Relaxed surfaces of LaGdO2 (R-3m)

Miller indices refer to the conventional cell with roughly a = 3.5 Å, c = 17.7 Å. A slab's termination, or an adsorbate's site, needn't be the most stable one. Unless it was free, the lattice is the bulk crystal's, which may come from another functional.

A (0001) slab (8 Gd, 8 La and 16 O atoms), relaxed in r2SCAN with the first 12 atoms held:
32
Lattice="6.0753 0 0 0 7.0152 0 0 0 25.8352" pbc="T T F"
Gd 2.025 0 10.811
Gd 5.063 1.754 10.811
Gd 2.025 3.508 10.811
Gd 5.063 5.261 10.811
O 0 0 12.032
O 3.038 1.754 12.032
O 0 3.508 12.032
O 3.038 5.261 12.032
La 4.05 0 13.803
La 1.013 1.754 13.803
La 4.05 3.508 13.803
La 1.013 5.261 13.803
La 3.039 1.77 7.833
La 0.001 3.492 7.833
La 3.039 5.277 7.833
La 0.001 6.999 7.833
O 4.049 0.001 9.569
O 1.012 1.753 9.569
O 4.049 3.509 9.569
O 1.012 5.26 9.569
O 2.024 0 15.409
O 5.061 1.754 15.409
O 2.024 3.508 15.409
O 5.061 5.261 15.409
Gd 6.074 0 16.941
Gd 3.036 1.754 16.941
Gd 6.074 3.508 16.941
Gd 3.036 5.261 16.941
O 4.049 -0.001 17.726
O 1.011 1.754 17.726
O 4.049 3.507 17.726
O 1.011 5.262 17.726

A (0001) slab with CO added as an adsorbate (1 C, 8 Gd, 8 La and 17 O atoms, net moment 0.2 μB), relaxed in r2SCAN with the first 20 atoms held:
34
Lattice="6.0753 0 0 0 7.0152 0 0 0 25.8352" pbc="T T F"
O 4.049 -0.001 6.86
O 1.011 1.754 6.86
O 4.049 3.507 6.86
O 1.011 5.262 6.86
Gd 6.074 0 7.644
Gd 3.036 1.754 7.644
Gd 6.074 3.508 7.644
Gd 3.036 5.261 7.644
O 2.024 0 9.177
O 5.061 1.754 9.177
O 2.024 3.508 9.177
O 5.061 5.261 9.177
La 4.05 0 10.782
La 1.013 1.754 10.782
La 4.05 3.508 10.782
La 1.013 5.261 10.782
O 0 0 12.553
O 3.038 1.754 12.553
O 0 3.508 12.553
O 3.038 5.261 12.553
Gd 2.03 0.013 13.783
Gd 5.059 1.733 13.754
Gd 2.027 3.511 13.764
Gd 5.063 5.264 13.751
O 1.013 5.287 14.947
O 4.064 0.016 15.014
O 1.013 1.753 14.983
O 4.038 3.463 15
La 6.06 3.476 16.746
La 3.067 5.305 16.788
La 2.876 1.954 16.949
La 0.113 6.787 16.999
C 1.123 5.036 18.214
O 1.814 3.849 18.336

A (0001) slab with CO added as an adsorbate (1 C, 8 Gd, 8 La and 17 O atoms, net moment 0.1 μB), relaxed in r2SCAN with the first 20 atoms held:
34
Lattice="6.0753 0 0 0 7.0152 0 0 0 25.8352" pbc="T T F"
O 4.049 -0.001 6.86
O 1.011 1.754 6.86
O 4.049 3.507 6.86
O 1.011 5.262 6.86
Gd 6.074 0 7.644
Gd 3.036 1.754 7.644
Gd 6.074 3.508 7.644
Gd 3.036 5.261 7.644
O 2.024 0 9.177
O 5.061 1.754 9.177
O 2.024 3.508 9.177
O 5.061 5.261 9.177
La 4.05 0 10.782
La 1.013 1.754 10.782
La 4.05 3.508 10.782
La 1.013 5.261 10.782
O 0 0 12.553
O 3.038 1.754 12.553
O 0 3.508 12.553
O 3.038 5.261 12.553
Gd 2.022 0.005 13.724
Gd 5.073 1.75 13.72
Gd 5.06 5.246 13.716
Gd 2.022 3.524 13.75
O 1.014 1.744 15.031
O 4.114 3.517 14.988
O 0.977 5.285 15.025
O 4.023 6.979 14.999
La 3.116 1.905 16.677
La 5.983 6.909 16.787
La 0.102 3.275 16.948
La 2.919 5.367 16.886
C 1.975 0.185 17.987
O 1.261 1.359 18.155

A (0001) slab (8 Gd, 8 La and 16 O atoms), relaxed in r2SCAN with the first 20 atoms held:
32
Lattice="6.0753 0 0 0 7.0152 0 0 0 25.8352" pbc="T T F"
O 4.049 -0.001 6.86
O 1.011 1.754 6.86
O 4.049 3.507 6.86
O 1.011 5.262 6.86
Gd 6.074 0 7.644
Gd 3.036 1.754 7.644
Gd 6.074 3.508 7.644
Gd 3.036 5.261 7.644
O 2.024 0 9.177
O 5.061 1.754 9.177
O 2.024 3.508 9.177
O 5.061 5.261 9.177
La 4.05 0 10.782
La 1.013 1.754 10.782
La 4.05 3.508 10.782
La 1.013 5.261 10.782
O 0 0 12.553
O 3.038 1.754 12.553
O 0 3.508 12.553
O 3.038 5.261 12.553
Gd 2.025 0.001 13.742
Gd 5.062 1.752 13.748
Gd 2.024 3.508 13.748
Gd 5.062 5.262 13.742
O 1.016 1.754 15.014
O 4.055 3.508 15.013
O 1.011 5.261 15.01
O 4.047 7.013 15.01
La 3.042 1.75 16.739
La 0.001 3.511 16.738
La 3.043 5.265 16.738
La 0.008 7.01 16.739
